Relaxed structures: K2Ag2ZrTe4

In K2Ag2ZrTe4, one Zr atom in 4 was replaced by V, Nb or La. All runs used one cell of 36 atoms, in which the atoms and the lattice relaxed.

K2Ag2ZrTe4 (C222), relaxed in r2SCAN:
{"group": "C222", "cell": {"a": 6.47, "b": 14.747, "c": 6.46}, "sites": [["Ag", "2a", 0, 0, 0], ["Ag", "2c", 0, 0.5, 0.5], ["K", "4k", 0.25, 0.25, 0.25], ["Te", "8l", 0.2425, 0.388, 0.7575], ["Zr", "2b", 0, 0.5, 0]]}

K2Ag2ZrTe4 (started in C222), relaxed in PBEsol:
{"group": "C2", "cell": {"a": 6.365, "b": 14.386, "c": 6.359, "beta": 90.0}, "sites": [["Ag", "2a", 0, 0.9999, 0], ["Ag", "2b", 0, 0.5001, 0.5], ["K", "4c", 0.25, 0.75, 0.7507], ["Te", "4c", 0.2459, 0.3865, 0.7542], ["Te", "4c", 0.2461, 0.6134, 0.2457], ["Zr", "2a", 0, 0.5, 0]]}

V substituting for Zr in K2Ag2ZrTe4 (C222), 1 in 4, spin-polarized, relaxed in r2SCAN:
36
Lattice="-3.2335 7.3246 6.4528 -3.2335 -7.3246 6.4528 12.9336 0 -0.0001" pbc="T T T"
Ag 6.481 0 0.003
Te 1.775 -1.583 1.46
Te 4.695 1.599 1.454
Te 8.131 -1.655 1.568
Te 11.266 1.64 1.574
Ag 3.229 0.019 3.241
Ag 9.705 -0.018 3.232
K 1.639 -3.709 4.82
K -1.634 3.726 4.834
K 4.823 3.67 4.836
K 8.105 -3.69 4.85
Te -1.659 -1.665 4.895
Te 4.802 -1.641 4.88
Te 8.13 1.64 4.88
Te 1.661 1.666 4.896
V 0 -7.318 6.453
Zr -3.231 0 6.453
Ag 0 0.002 6.453
Zr 3.231 0 6.452
Ag 6.467 -0.003 6.453
Zr 6.467 7.318 6.453
Te 1.659 -1.665 8.011
Te 8.131 -1.641 8.025
Te 4.804 1.64 8.025
Te -1.661 1.666 8.009
K -1.639 -3.709 8.086
K 4.828 -3.69 8.055
K 1.633 3.726 8.072
K 8.11 3.67 8.07
Ag -3.229 0.019 9.665
Ag 3.229 -0.018 9.673
Te 4.803 -1.655 11.337
Te 1.667 1.64 11.331
Te -1.775 -1.583 11.445
Te -4.696 1.599 11.452
Ag 6.452 0 12.903

V substituting for Zr in K2Ag2ZrTe4 (C222), 1 in 4, spin-polarized, relaxed in PBEsol:
36
Lattice="-3.1794 7.1403 6.3473 -3.1794 -7.1403 6.3473 12.7223 0 0.0023" pbc="T T T"
Ag 6.372 0 0.006
Te 1.73 -1.569 1.449
Te 4.633 1.587 1.442
Te 7.973 -1.635 1.567
Te 11.106 1.618 1.573
Ag 3.177 0.018 3.18
Ag 9.546 -0.019 3.185
K 1.614 -3.595 4.732
K 7.978 -3.604 4.779
Te -1.61 -1.646 4.801
Te 4.754 -1.619 4.773
Te 1.608 1.645 4.79
Te 7.978 1.622 4.786
K -1.604 3.616 4.754
K 4.741 3.582 4.755
V 0.001 -7.134 6.348
Ag 0.001 0.004 6.348
Zr 3.18 -0.001 6.34
Ag 6.362 -0.002 6.349
Zr 6.362 7.132 6.349
Zr -3.178 -0.001 6.356
K 4.746 -3.604 7.919
Te 1.612 -1.646 7.895
Te 7.971 -1.619 7.925
Te -1.606 1.645 7.906
Te 4.746 1.622 7.911
K 1.606 3.616 7.941
K 7.983 3.582 7.943
K -1.611 -3.595 7.964
Ag -3.174 0.018 9.516
Ag 3.179 -0.019 9.513
Te 4.752 -1.635 11.131
Te 1.619 1.618 11.125
Te -1.727 -1.569 11.246
Te -4.63 1.587 11.253
Ag 6.353 0 12.692

V substituting for Zr in K2Ag2ZrTe4 (C222), 1 in 4, spin-polarized, relaxed in HSE06:
36
Lattice="-3.2588 7.3298 6.5023 -3.2588 -7.3298 6.5023 13.0336 0 -0.0008" pbc="T T T"
Ag 6.533 -0.001 0.002
Te 1.811 -1.575 1.45
Te 4.709 1.588 1.445
Te 8.216 -1.647 1.561
Te 11.333 1.636 1.564
Ag 3.252 0.017 3.268
Ag 9.781 -0.015 3.256
K 1.658 -3.728 4.876
K 8.159 -3.682 4.901
Te 4.819 -1.633 4.938
Te 8.213 1.635 4.935
K -1.649 3.736 4.884
K 4.864 3.672 4.892
Te -1.695 -1.658 4.95
Te 1.694 1.657 4.954
V 0 -7.324 6.502
Zr -3.256 0 6.501
Ag 0 -0.002 6.502
Zr 3.256 0 6.503
Ag 6.516 0.001 6.502
Zr 6.516 7.325 6.502
K -1.658 -3.728 8.128
K 4.873 -3.682 8.102
Te 1.695 -1.658 8.054
Te 8.214 -1.633 8.065
Te 4.82 1.635 8.068
Te -1.695 1.657 8.051
K 1.648 3.736 8.12
K 8.169 3.672 8.112
Ag -3.253 0.017 9.737
Ag 3.252 -0.015 9.748
Te 4.817 -1.647 11.443
Te 1.7 1.636 11.439
Te -1.812 -1.575 11.555
Te -4.71 1.588 11.559
Ag 6.499 -0.001 13.001

Nb substituting for Zr in K2Ag2ZrTe4 (C222), 1 in 4, spin-polarized, relaxed in r2SCAN:
36
Lattice="-3.233 7.3552 6.4539 -3.233 -7.3552 6.4539 12.9326 0 0.0003" pbc="T T T"
Ag 6.476 0.001 0.003
Te 1.718 -1.64 1.515
Te 4.749 1.649 1.513
Te 8.131 -1.655 1.568
Te 11.266 1.647 1.571
Ag 3.229 0.01 3.235
Ag 9.703 -0.011 3.232
K 1.637 -3.696 4.825
K -1.634 3.701 4.833
K 4.835 3.683 4.846
K 8.088 -3.686 4.852
Te -1.663 -1.662 4.895
Te 4.805 -1.645 4.882
Te 8.132 1.646 4.886
Te 1.66 1.66 4.893
Nb 0 -7.352 6.454
Zr -3.232 0 6.458
Ag 0 0 6.454
Zr 3.232 0 6.45
Ag 6.466 0 6.454
Zr 6.466 7.351 6.454
Te 1.663 -1.662 8.013
Te 8.128 -1.645 8.027
Te 4.801 1.646 8.023
Te -1.66 1.66 8.015
K -1.636 -3.696 8.083
K 4.845 -3.686 8.057
K 1.634 3.701 8.076
K 8.098 3.683 8.063
Ag -3.228 0.01 9.673
Ag 3.23 -0.011 9.677
Te 4.802 -1.655 11.34
Te 1.667 1.647 11.337
Te -1.717 -1.64 11.393
Te -4.749 1.649 11.395
Ag 6.457 0.001 12.905

Nb substituting for Zr in K2Ag2ZrTe4 (C222), 1 in 4, spin-polarized, relaxed in PBEsol:
36
Lattice="-3.1688 7.1942 6.321 -3.1688 -7.1942 6.321 12.6831 0 0.004" pbc="T T T"
Nb 3.171 0.001 0.001
Ag 6.326 -0.002 0.008
Te 1.674 -1.631 1.497
Te 4.666 1.64 1.492
Te 7.94 -1.64 1.562
Te 11.083 1.63 1.56
Ag 3.168 0.01 3.141
Ag 9.517 -0.009 3.171
K 1.608 -3.586 4.729
Te 4.739 -1.638 4.744
K -1.599 3.579 4.729
K 7.912 -3.589 4.758
Te -1.605 -1.647 4.777
Te 7.951 1.634 4.772
Te 1.609 1.654 4.755
K 4.764 3.599 4.756
Zr -3.17 0 6.339
Ag 0.002 0.013 6.322
Zr 3.174 0 6.305
Ag 6.344 -0.013 6.324
Zr 6.344 7.189 6.324
K -1.604 -3.586 7.915
K 4.775 -3.589 7.89
Te 1.609 -1.647 7.867
Te 7.948 -1.638 7.904
Te 4.736 1.634 7.876
Te -1.605 1.654 7.889
K 1.603 3.579 7.915
K 7.923 3.599 7.892
Ag -3.164 0.01 9.503
Ag 3.17 -0.009 9.477
Te -1.67 -1.631 11.147
Te 4.747 -1.64 11.086
Te 1.604 1.63 11.088
Te -4.662 1.64 11.152
Ag -6.322 -0.002 12.636

Nb substituting for Zr in K2Ag2ZrTe4 (C222), 1 in 4, spin-polarized, relaxed in HSE06:
36
Lattice="-3.2588 7.354 6.5048 -3.2588 -7.354 6.5048 13.0349 0 -0.0001" pbc="T T T"
Ag 6.532 0 0.002
Te 1.751 -1.627 1.511
Te 4.768 1.636 1.507
Te 8.218 -1.648 1.561
Te 11.333 1.64 1.564
Ag 3.255 0.011 3.264
Ag 9.78 -0.01 3.256
K 1.654 -3.705 4.878
K 8.156 -3.686 4.902
Te 4.822 -1.636 4.941
Te 8.216 1.639 4.942
K -1.648 3.709 4.886
K 4.874 3.68 4.897
Te -1.698 -1.654 4.953
Te 1.694 1.652 4.953
Nb 0 -7.35 6.505
Zr -3.258 0 6.506
Ag 0 -0.002 6.505
Zr 3.258 0 6.504
Ag 6.517 0.001 6.505
Zr 6.517 7.351 6.505
K -1.654 -3.705 8.132
K 4.879 -3.686 8.107
Te 1.697 -1.654 8.057
Te 8.213 -1.636 8.068
Te 4.819 1.639 8.068
Te -1.694 1.652 8.057
K 1.648 3.709 8.124
K 8.16 3.68 8.113
Ag -3.255 0.011 9.746
Ag 3.255 -0.01 9.753
Te 4.817 -1.648 11.448
Te 1.702 1.64 11.446
Te -1.752 -1.627 11.499
Te -4.768 1.636 11.502
Ag 6.503 0 13.008

La substituting for Zr in K2Ag2ZrTe4 (C222), 1 in 4, relaxed in r2SCAN:
36
Lattice="-3.2672 7.3007 6.5435 -3.2672 -7.3007 6.5435 13.0698 0 0.0006" pbc="T T T"
Te 8.25 -1.631 1.592
Te 11.37 1.649 1.585
Te 1.496 -1.701 1.788
Te 5.053 1.676 1.794
Ag 3.277 -0.012 3.327
Ag 9.806 0.019 3.271
K 8.195 -3.668 4.869
K 1.58 -3.617 4.904
Te -1.688 -1.616 4.948
K -1.606 3.645 4.904
K 4.893 3.648 4.873
Te 4.853 -1.643 4.997
Te 1.669 1.612 4.966
Te 8.239 1.648 4.97
La 0 -7.299 6.544
Zr 6.535 -7.291 6.544
Ag 0 -0.019 6.544
Ag 6.535 0.02 6.544
Zr 9.806 0 6.533
Ag 3.314 7.287 6.537
Zr 3.265 0 6.555
Ag 9.756 7.287 6.551
Te 1.689 -1.616 8.139
Te 8.217 -1.643 8.091
Te -1.669 1.612 8.121
Te 4.831 1.648 8.117
K 4.876 -3.668 8.219
K -1.579 -3.617 8.183
K 1.607 3.645 8.183
K 8.177 3.648 8.215
Ag -3.276 -0.012 9.76
Ag 3.265 0.019 9.817
Te -1.496 -1.701 11.299
Te -5.052 1.676 11.293
Te 4.821 -1.631 11.496
Te 1.701 1.649 11.503

La substituting for Zr in K2Ag2ZrTe4 (C222), 1 in 4, relaxed in PBEsol:
36
Lattice="-3.2174 7.0899 6.4462 -3.2174 -7.0899 6.4462 12.8725 0 0.0014" pbc="T T T"
La 3.218 0 0
Te 8.1 -1.608 1.587
Te 11.221 1.627 1.584
Te 1.45 -1.654 1.787
Te 5.003 1.631 1.788
Ag 9.661 0.012 3.221
Ag 3.224 -0.006 3.287
K 1.567 -3.532 4.844
K 8.057 -3.547 4.799
Te -1.636 -1.599 4.849
K 4.829 3.536 4.815
K -1.587 3.552 4.832
Te 4.798 -1.62 4.904
Te 1.627 1.601 4.88
Te 8.085 1.617 4.866
Zr 6.437 -7.08 6.447
Ag 0.001 -0.017 6.447
Ag 6.437 0.016 6.447
Zr 9.66 0 6.429
Ag 3.27 7.077 6.437
Zr 3.214 0 6.466
Ag 9.604 7.077 6.457
K -1.566 -3.532 8.049
Te 1.637 -1.599 8.044
Te 8.076 -1.62 7.991
Te -1.626 1.601 8.013
Te 4.789 1.617 8.029
K 4.817 -3.547 8.096
K 8.045 3.536 8.08
K 1.588 3.552 8.061
Ag -3.223 -0.006 9.606
Ag 3.213 0.012 9.674
Te -1.449 -1.654 11.106
Te -5.001 1.631 11.105
Te 4.774 -1.608 11.308
Te 1.652 1.627 11.311

La substituting for Zr in K2Ag2ZrTe4 (C222), 1 in 4, relaxed in HSE06:
36
Lattice="-3.291 7.2969 6.586 -3.291 -7.2969 6.586 13.1592 0 -0.0024" pbc="T T T"
Te 8.325 -1.628 1.583
Te 11.428 1.641 1.572
Te 1.522 -1.696 1.783
Te 5.06 1.668 1.791
Ag 3.298 -0.019 3.349
Ag 9.868 0.021 3.288
K 8.272 -3.688 4.909
K 1.576 -3.593 4.931
K -1.608 3.631 4.934
K 4.92 3.651 4.9
Te -1.719 -1.607 4.997
Te 1.7 1.607 5.012
Te 8.314 1.645 5.019
Te 4.867 -1.636 5.05
Zr 6.578 -7.293 6.584
Ag -0.001 -0.011 6.585
Zr 3.285 0.001 6.598
Ag 6.578 0.027 6.584
Zr 9.871 0.001 6.57
La -0.001 7.295 6.585
Ag 3.336 7.29 6.586
Ag 9.821 7.29 6.582
Te 8.289 -1.636 8.118
Te 4.842 1.645 8.15
K -1.578 -3.593 8.24
Te 1.716 -1.607 8.173
Te -1.703 1.607 8.158
K 1.605 3.631 8.237
K 4.885 -3.688 8.26
K 8.237 3.651 8.268
Ag -3.301 -0.019 9.822
Ag 3.289 0.021 9.88
Te -1.524 -1.696 11.388
Te -5.063 1.668 11.38
Te 4.832 -1.628 11.585
Te 1.729 1.641 11.597
